Relaxed surfaces of CaMnO3 (Pnma)

Miller indices refer to the conventional cell with roughly a = 5.4 Å, b = 7.6 Å, c = 5.3 Å. A slab's termination, or an adsorbate's site, needn't be the most stable one. Unless it was free, the lattice is the bulk crystal's, which may come from another functional.

A (121) slab with CH3 added as an adsorbate (1 C, 12 Ca, 3 H, 12 Mn and 36 O atoms, net moment 1 μB), relaxed in r2SCAN+U with the first 16 atoms held:
64
Lattice="7.4453 0 0 -0.0459 10.5207 0 0 0 22.6078" pbc="T T F"
O 3.677 1.559 6.43
O 7.388 3.68 6.437
O 3.782 6.822 6.471
O 7.343 8.938 6.473
O 1.857 5.266 7.141
Ca 1.855 2.667 7.248
Ca 5.551 2.643 7.346
O 1.869 10.306 7.316
O 5.64 0.233 7.427
Ca 1.9 7.901 7.387
Mn 3.715 0.184 7.494
Mn 0.042 5.057 7.494
O 5.579 5.215 7.548
Mn 3.687 5.439 7.508
Ca 5.625 7.79 7.452
Mn -0.032 10.321 7.509
O 0.29 1.551 8.504
O 3.532 3.675 8.467
O 0.104 6.841 8.466
O 3.893 8.918 8.482
O 3.55 1.023 9.053
O 0.196 4.229 9.066
O 3.579 6.269 9.096
O 7.264 9.486 9.086
O 5.611 2.578 9.688
Ca 5.513 0.105 9.929
Mn 0.021 2.634 10.035
Mn 3.716 7.889 10.046
O 1.856 8.166 10.027
Ca 1.776 0.032 10.084
Mn 3.748 2.644 10.053
Ca 5.683 5.209 10.051
O 5.575 7.604 10.114
Mn -0.007 7.888 10.057
Ca 1.976 5.11 10.22
O 1.878 2.647 10.395
O 7.279 1.05 11.043
O 3.853 9.48 11.049
O 3.959 4.099 11.096
O 0.186 6.307 11.059
O 7.232 3.737 11.583
O 7.316 8.968 11.642
O 3.931 1.553 11.653
O 3.528 6.841 11.684
O 1.885 0.043 12.579
Mn 7.419 0.22 12.614
Mn 0.01 5.501 12.649
Ca 1.789 8.046 12.644
Mn 3.743 10.343 12.61
Ca 1.904 2.618 12.691
Ca 5.606 2.662 12.722
Mn 3.717 5.254 12.723
Ca 5.541 7.915 12.722
O 1.819 5.026 12.776
O 5.587 5.48 12.85
O 5.573 10.507 12.989
O 0.061 1.637 13.631
O 0.105 6.897 13.672
O 3.645 8.961 13.663
O 3.802 3.662 13.898
C 3.748 4.004 15.275
H 2.808 4.514 15.518
H 4.581 4.66 15.551
H 3.814 3.098 15.886

A (121) slab with CH3 added as an adsorbate (1 C, 12 Ca, 3 H, 12 Mn and 36 O atoms, net moment 1 μB), relaxed in r2SCAN+U with the first 16 atoms held:
64
Lattice="7.4453 0 0 -0.0459 10.5207 0 0 0 22.6078" pbc="T T F"
O 3.677 1.559 6.43
O 7.388 3.68 6.437
O 3.782 6.822 6.471
O 7.343 8.938 6.473
O 1.857 5.266 7.141
Ca 1.855 2.667 7.248
Ca 5.551 2.643 7.346
O 1.869 10.306 7.316
O 5.64 0.233 7.427
Ca 1.9 7.901 7.387
Mn 3.715 0.184 7.494
Mn 0.042 5.057 7.494
O 5.579 5.215 7.548
Mn 3.687 5.439 7.508
Ca 5.625 7.79 7.452
Mn -0.032 10.321 7.509
O 0.105 6.78 8.44
O 0.302 1.588 8.521
O 3.526 3.666 8.503
O 3.882 8.918 8.493
O 3.535 1.019 9.074
O 0.187 4.219 9.095
O 3.576 6.258 9.086
O 7.284 9.55 9.06
O 5.605 2.575 9.693
Ca 5.519 0.082 9.925
Mn 0.026 2.596 10.043
Ca 5.69 5.222 10.006
Mn 3.74 2.604 10.065
O 5.561 7.569 10.124
Mn -0.012 7.848 10.069
Mn 3.717 7.847 10.062
O 1.869 8.1 10.087
Ca 1.732 10.499 10.088
Ca 1.962 5.155 10.214
O 1.876 2.658 10.45
O 7.279 1.014 11.074
O 3.951 4.182 11.079
O 3.895 9.431 11.06
O 0.156 6.21 11.238
O 3.946 1.524 11.63
O 7.175 3.644 11.697
O 3.538 6.734 11.682
O 7.303 8.92 11.76
Mn 7.433 0.131 12.632
Mn 0.009 5.208 12.644
Ca 1.796 7.93 12.604
Mn 3.749 10.274 12.616
O 1.856 10.5 12.553
Mn 3.772 4.967 12.675
Ca 5.493 7.799 12.652
Ca 1.946 2.486 12.776
O 1.827 4.885 12.793
Ca 5.617 2.449 12.906
O 5.569 5.383 12.924
O 5.553 10.505 13.027
O 3.639 8.873 13.638
O 0.112 1.502 13.726
O 3.814 3.584 13.728
O 0.131 6.753 13.835
C 0.132 6.38 15.206
H 1.012 5.779 15.454
H 6.677 5.81 15.462
H 0.147 7.283 15.823

A (121) slab with CH3 added as an adsorbate (1 C, 12 Ca, 3 H, 12 Mn and 36 O atoms, net moment 1 μB), relaxed in r2SCAN+U with the first 16 atoms held:
64
Lattice="7.4453 0 0 -0.0459 10.5207 0 0 0 22.6078" pbc="T T F"
O 3.677 1.559 6.43
O 7.388 3.68 6.437
O 3.782 6.822 6.471
O 7.343 8.938 6.473
O 1.857 5.266 7.141
Ca 1.855 2.667 7.248
Ca 5.551 2.643 7.346
O 1.869 10.306 7.316
O 5.64 0.233 7.427
Ca 1.9 7.901 7.387
Mn 3.715 0.184 7.494
Mn 0.042 5.057 7.494
O 5.579 5.215 7.548
Mn 3.687 5.439 7.508
Ca 5.625 7.79 7.452
Mn -0.032 10.321 7.509
O 0.098 6.827 8.439
O 0.308 1.56 8.534
O 3.522 3.667 8.493
O 3.893 8.932 8.462
O 3.531 1.024 9.068
O 0.194 4.221 9.08
O 3.573 6.264 9.08
O 7.267 9.481 9.07
O 5.602 2.569 9.678
Ca 5.515 0.086 9.924
Mn 0.018 2.613 10.05
Ca 5.719 5.243 10.039
Mn 3.712 7.863 10.038
O 1.861 8.164 10
Ca 1.766 0.007 10.086
Mn 3.738 2.614 10.059
O 5.574 7.598 10.093
Mn 0 7.848 10.053
Ca 1.957 5.159 10.235
O 1.871 2.666 10.457
O 3.873 9.45 11.035
O 7.266 1.028 11.067
O 3.97 4.183 11.077
O 0.204 6.391 11.081
O 3.943 1.528 11.623
O 7.14 3.696 11.627
O 3.533 6.777 11.62
O 7.314 8.931 11.675
O 1.849 10.514 12.55
Mn 7.433 0.148 12.617
Ca 5.492 7.828 12.618
Ca 1.782 7.906 12.57
Mn 3.737 10.279 12.602
O 1.863 4.939 12.729
Mn 3.763 4.988 12.666
Mn -0.022 5.238 12.699
Ca 1.958 2.529 12.783
Ca 5.618 2.475 12.863
O 5.532 5.46 12.892
O 5.559 10.481 12.998
O 3.625 8.873 13.612
O 0.103 1.521 13.695
O 3.831 3.603 13.719
O 0.112 6.82 13.847
C 0.067 6.492 15.228
H 0.93 5.882 15.518
H 6.596 5.939 15.469
H 0.079 7.408 15.827

A (121) slab with CH3 added as an adsorbate (1 C, 12 Ca, 3 H, 12 Mn and 36 O atoms, net moment 1 μB), relaxed in r2SCAN+U with the first 16 atoms held:
64
Lattice="7.4453 0 0 -0.0459 10.5207 0 0 0 22.6078" pbc="T T F"
O 3.677 1.559 6.43
O 7.388 3.68 6.437
O 3.782 6.822 6.471
O 7.343 8.938 6.473
O 1.857 5.266 7.141
Ca 1.855 2.667 7.248
Ca 5.551 2.643 7.346
O 1.869 10.306 7.316
O 5.64 0.233 7.427
Ca 1.9 7.901 7.387
Mn 3.715 0.184 7.494
Mn 0.042 5.057 7.494
O 5.579 5.215 7.548
Mn 3.687 5.439 7.508
Ca 5.625 7.79 7.452
Mn -0.032 10.321 7.509
O 0.295 1.553 8.534
O 3.521 3.627 8.488
O 0.121 6.852 8.485
O 3.889 8.989 8.456
O 3.548 1.016 9.101
O 0.187 4.225 9.07
O 3.576 6.212 9.054
O 7.28 9.506 9.091
O 5.593 2.59 9.695
Ca 5.512 0.065 9.941
Mn 3.734 2.642 10.039
Ca 5.689 5.268 10.01
Ca 1.743 0.052 10.111
Mn 0.007 2.642 10.067
O 5.599 7.654 10.099
Mn -0.007 7.915 10.066
Mn 3.716 7.914 10.068
O 1.842 8.206 10.109
Ca 1.951 5.164 10.185
O 1.878 2.655 10.441
O 0.16 6.32 11.045
O 7.246 1.069 11.096
O 3.941 4.223 11.066
O 3.942 9.513 11.288
O 7.208 3.735 11.604
O 3.951 1.613 11.725
O 3.57 6.826 11.742
O 7.29 9.018 11.69
O 1.899 0.085 12.617
Mn 3.758 5.096 12.634
Mn 0.023 5.493 12.621
Ca 1.806 8.042 12.589
Mn 3.82 0.026 12.656
Mn 7.43 0.265 12.678
O 1.832 5.041 12.703
Ca 5.517 7.888 12.66
Ca 1.909 2.689 12.775
O 5.581 5.452 12.846
Ca 5.642 2.699 12.901
O 5.602 0.118 13.129
O 0.103 6.899 13.631
O 0.109 1.648 13.728
O 3.783 3.722 13.726
O 3.635 8.994 13.848
C 3.592 9.375 15.215
H 2.708 9.989 15.43
H 4.492 9.934 15.493
H 3.537 8.483 15.845

A (121) slab with CH3 added as an adsorbate (1 C, 12 Ca, 3 H, 12 Mn and 36 O atoms, net moment 1 μB), relaxed in r2SCAN+U with the first 16 atoms held:
64
Lattice="7.4453 0 0 -0.0459 10.5207 0 0 0 22.6078" pbc="T T F"
O 3.677 1.559 6.43
O 7.388 3.68 6.437
O 3.782 6.822 6.471
O 7.343 8.938 6.473
O 1.857 5.266 7.141
Ca 1.855 2.667 7.248
Ca 5.551 2.643 7.346
O 1.869 10.306 7.316
O 5.64 0.233 7.427
Ca 1.9 7.901 7.387
Mn 3.715 0.184 7.494
Mn 0.042 5.057 7.494
O 5.579 5.215 7.548
Mn 3.687 5.439 7.508
Ca 5.625 7.79 7.452
Mn -0.032 10.321 7.509
O 0.286 1.535 8.494
O 3.502 3.656 8.503
O 0.135 6.844 8.466
O 3.897 8.929 8.484
O 0.196 4.203 9.042
O 3.53 0.993 9.088
O 3.531 6.28 9.076
O 7.259 9.476 9.084
O 5.579 2.602 9.663
Ca 5.541 0.112 9.946
Mn 3.727 2.605 10.037
Ca 5.72 5.18 10.03
Mn -0.01 7.878 10.048
Ca 1.689 0.069 10.126
Mn -0.007 2.589 10.07
O 5.586 7.54 10.06
Mn 3.719 7.863 10.054
O 1.868 8.212 10.081
Ca 1.952 5.089 10.185
O 1.881 2.615 10.442
O 3.94 4.173 11.047
O 0.197 6.289 11.042
O 7.233 1.117 11.067
O 4.028 9.358 11.169
O 7.188 3.717 11.602
O 3.532 6.781 11.638
O 7.276 8.945 11.646
O 3.98 1.485 11.654
Mn 3.765 5.01 12.622
Mn 0.017 5.427 12.608
Ca 5.528 7.811 12.641
Ca 1.766 7.932 12.557
Mn 3.778 10.388 12.588
O 1.921 10.501 12.589
O 1.838 4.98 12.711
Mn 0.004 0.092 12.794
Ca 1.872 2.573 12.787
O 5.562 5.452 12.798
Ca 5.693 2.51 12.884
O 5.531 0.02 13.173
O 0.088 6.828 13.633
O 3.819 3.634 13.673
O 0.13 1.571 13.791
O 3.622 8.816 13.757
C 3.526 9.159 15.133
H 2.602 9.712 15.342
H 4.385 9.762 15.449
H 3.516 8.242 15.729

A (121) slab with CH3 added as an adsorbate (1 C, 12 Ca, 3 H, 12 Mn and 36 O atoms, net moment 1 μB), relaxed in r2SCAN+U with the first 16 atoms held:
64
Lattice="7.4453 0 0 -0.0459 10.5207 0 0 0 22.6078" pbc="T T F"
O 3.677 1.559 6.43
O 7.388 3.68 6.437
O 3.782 6.822 6.471
O 7.343 8.938 6.473
O 1.857 5.266 7.141
Ca 1.855 2.667 7.248
Ca 5.551 2.643 7.346
O 1.869 10.306 7.316
O 5.64 0.233 7.427
Ca 1.9 7.901 7.387
Mn 3.715 0.184 7.494
Mn 0.042 5.057 7.494
O 5.579 5.215 7.548
Mn 3.687 5.439 7.508
Ca 5.625 7.79 7.452
Mn -0.032 10.321 7.509
O 0.1 6.829 8.438
O 0.304 1.563 8.531
O 3.522 3.666 8.492
O 3.892 8.933 8.461
O 3.534 1.023 9.068
O 0.193 4.223 9.081
O 3.569 6.265 9.079
O 7.268 9.482 9.07
O 5.602 2.574 9.682
Ca 5.516 0.085 9.924
Mn 0.018 2.614 10.05
Ca 5.718 5.244 10.044
Mn 3.713 7.864 10.037
O 1.861 8.166 10.003
Ca 1.767 0.008 10.085
Mn 3.738 2.614 10.058
O 5.575 7.599 10.087
Mn 0 7.849 10.052
Ca 1.955 5.16 10.234
O 1.872 2.663 10.452
O 3.878 9.448 11.037
O 7.267 1.028 11.065
O 3.963 4.184 11.075
O 0.202 6.39 11.081
O 3.942 1.528 11.623
O 7.153 3.689 11.633
O 3.534 6.777 11.62
O 7.311 8.934 11.672
O 1.848 10.512 12.548
Mn 7.433 0.149 12.616
Ca 5.492 7.829 12.619
Ca 1.783 7.91 12.565
Mn 3.738 10.28 12.602
O 1.864 4.949 12.741
Mn 3.76 4.99 12.665
Mn -0.019 5.241 12.703
Ca 1.954 2.534 12.78
Ca 5.619 2.479 12.86
O 5.534 5.46 12.881
O 5.56 10.482 13
O 3.625 8.876 13.614
O 0.104 1.522 13.694
O 3.831 3.603 13.715
O 0.11 6.831 13.843
C 0.095 6.547 15.234
H 0.951 5.925 15.52
H 6.619 6.028 15.52
H 0.149 7.481 15.801

A (121) slab with CH3 added as an adsorbate (1 C, 12 Ca, 3 H, 12 Mn and 36 O atoms, net moment 1 μB), relaxed in r2SCAN+U with the first 16 atoms held:
64
Lattice="7.4453 0 0 -0.0459 10.5207 0 0 0 22.6078" pbc="T T F"
O 3.677 1.559 6.43
O 7.388 3.68 6.437
O 3.782 6.822 6.471
O 7.343 8.938 6.473
O 1.857 5.266 7.141
Ca 1.855 2.667 7.248
Ca 5.551 2.643 7.346
O 1.869 10.306 7.316
O 5.64 0.233 7.427
Ca 1.9 7.901 7.387
Mn 3.715 0.184 7.494
Mn 0.042 5.057 7.494
O 5.579 5.215 7.548
Mn 3.687 5.439 7.508
Ca 5.625 7.79 7.452
Mn -0.032 10.321 7.509
O 0.114 6.836 8.45
O 0.297 1.551 8.525
O 3.51 3.657 8.502
O 3.886 8.943 8.452
O 3.542 1.014 9.088
O 0.198 4.215 9.063
O 3.574 6.281 9.062
O 7.266 9.494 9.084
O 5.595 2.597 9.684
Ca 5.495 0.057 9.972
Mn 3.737 2.625 10.049
Ca 5.7 5.232 10.014
Mn -0.008 7.892 10.036
O 1.852 8.164 10.03
Ca 1.756 0.021 10.123
Mn 0.012 2.626 10.06
O 5.587 7.598 10.057
Mn 3.723 7.908 10.052
Ca 1.966 5.153 10.174
O 1.879 2.644 10.446
O 0.169 6.299 11.019
O 7.245 1.059 11.087
O 3.941 4.212 11.057
O 3.903 9.351 11.108
O 7.201 3.726 11.601
O 7.308 8.977 11.621
O 3.973 1.578 11.667
O 3.549 6.811 11.659
O 1.87 0.041 12.596
Mn 3.762 5.084 12.618
Mn 0.021 5.486 12.603
Ca 5.513 7.915 12.621
Ca 1.804 8.027 12.554
Mn 7.423 0.237 12.667
O 1.835 5.038 12.698
Mn 3.739 10.514 12.702
Ca 1.906 2.663 12.772
O 5.569 5.478 12.812
Ca 5.639 2.65 12.872
O 5.596 10.514 13.081
O 0.099 6.895 13.605
O 0.097 1.632 13.707
O 3.796 3.712 13.7
O 3.617 8.919 13.845
C 3.618 9.192 15.239
H 4.525 9.731 15.531
H 2.747 9.791 15.526
H 3.581 8.253 15.797

A (121) slab (12 Ca, 12 Mn and 36 O atoms), relaxed in r2SCAN+U with the first 16 atoms held:
60
Lattice="7.4453 0 0 -0.0459 10.5207 0 0 0 22.6078" pbc="T T F"
O 3.677 1.559 6.43
O 7.388 3.68 6.437
O 3.782 6.822 6.471
O 7.343 8.938 6.473
O 1.857 5.266 7.141
Ca 1.855 2.667 7.248
Ca 5.551 2.643 7.346
O 1.869 10.306 7.316
O 5.64 0.233 7.427
Ca 1.9 7.901 7.387
Mn 3.715 0.184 7.494
Mn 0.042 5.057 7.494
O 5.579 5.215 7.548
Mn 3.687 5.439 7.508
Ca 5.625 7.79 7.452
Mn -0.032 10.321 7.509
O 0.291 1.547 8.507
O 3.522 3.674 8.481
O 0.102 6.832 8.456
O 3.886 8.936 8.463
O 3.54 1.029 9.065
O 0.193 4.213 9.063
O 3.586 6.277 9.079
O 7.27 9.483 9.085
O 5.6 2.586 9.679
Ca 5.517 0.101 9.934
Ca 5.701 5.228 10.017
O 1.854 8.142 10.018
Ca 1.777 0.012 10.091
Mn 0.017 2.62 10.055
Mn 3.74 2.62 10.055
O 5.579 7.616 10.092
Mn -0.008 7.88 10.056
Mn 3.718 7.88 10.055
Ca 1.963 5.142 10.175
O 1.879 2.654 10.429
O 7.285 1.028 11.047
O 3.938 4.212 11.043
O 0.16 6.277 11.026
O 3.85 9.483 11.028
O 3.96 1.566 11.626
O 7.188 3.69 11.602
O 3.55 6.824 11.645
O 7.326 8.928 11.654
O 1.9 0.022 12.556
Mn 7.437 0.182 12.615
Mn 3.764 5.054 12.617
Mn 0.019 5.439 12.603
Mn 3.748 10.32 12.599
O 1.839 5.01 12.681
Ca 5.533 7.857 12.727
Ca 1.807 7.97 12.654
Ca 1.927 2.598 12.762
O 5.565 5.449 12.8
Ca 5.626 2.572 12.866
O 5.575 10.499 12.973
O 0.09 6.822 13.638
O 3.65 8.938 13.636
O 0.093 1.558 13.673
O 3.8 3.679 13.678
